Relaxed surfaces of LaScO3 (Pnma)

Miller indices refer to the conventional cell with roughly a = 5.8 Å, b = 8.1 Å, c = 5.7 Å. A slab's termination, or an adsorbate's site, needn't be the most stable one. Unless it was free, the lattice is the bulk crystal's, which may come from another functional.

A (010) slab with F added as an adsorbate (1 F, 4 La, 12 O and 4 Sc atoms, net moment 1 μB), relaxed in r2SCAN with the first 12 atoms held:
21
Lattice="5.6781 0 0 0 5.7957 0 0 0 23.7373" pbc="T T F"
O 0.734 0.152 6.585
La 2.806 5.542 6.823
O 4.265 4.221 8.111
O 3.864 1.195 8.157
Sc 5.648 0.068 8.421
Sc 2.914 2.889 8.796
O 1.609 4.544 8.906
O 1.261 1.605 9.186
La 2.712 0.227 10.648
La 0.127 3.124 10.589
O 5.075 5.636 10.561
O 3.442 2.739 10.676
O 1.607 4.527 12.07
O 1.095 1.689 12.341
Sc 5.661 5.677 12.574
O 4.011 1.218 12.844
Sc 2.849 3.035 12.77
O 4.699 3.909 12.965
La 0.136 2.551 14.5
F 0.178 0.171 14.65
O 2.227 2.937 14.638

A (010) slab (4 La, 12 O and 4 Sc atoms), relaxed in r2SCAN with the first 12 atoms held:
20
Lattice="5.6781 0 0 0 5.7957 0 0 0 23.7373" pbc="T T F"
O 0.734 0.152 6.585
La 2.806 5.542 6.823
O 4.265 4.221 8.111
O 3.864 1.195 8.157
Sc 5.648 0.068 8.421
Sc 2.914 2.889 8.796
O 1.609 4.544 8.906
O 1.261 1.605 9.186
La 2.712 0.227 10.648
La 0.127 3.124 10.589
O 5.075 5.636 10.561
O 3.442 2.739 10.676
O 1.577 4.503 12.051
O 1.229 1.646 12.332
Sc 5.602 5.787 12.441
Sc 2.868 2.965 12.815
O 4.251 1.322 13.126
O 4.651 4.093 13.076
La 0.03 2.646 14.414
O 2.102 3.048 14.653
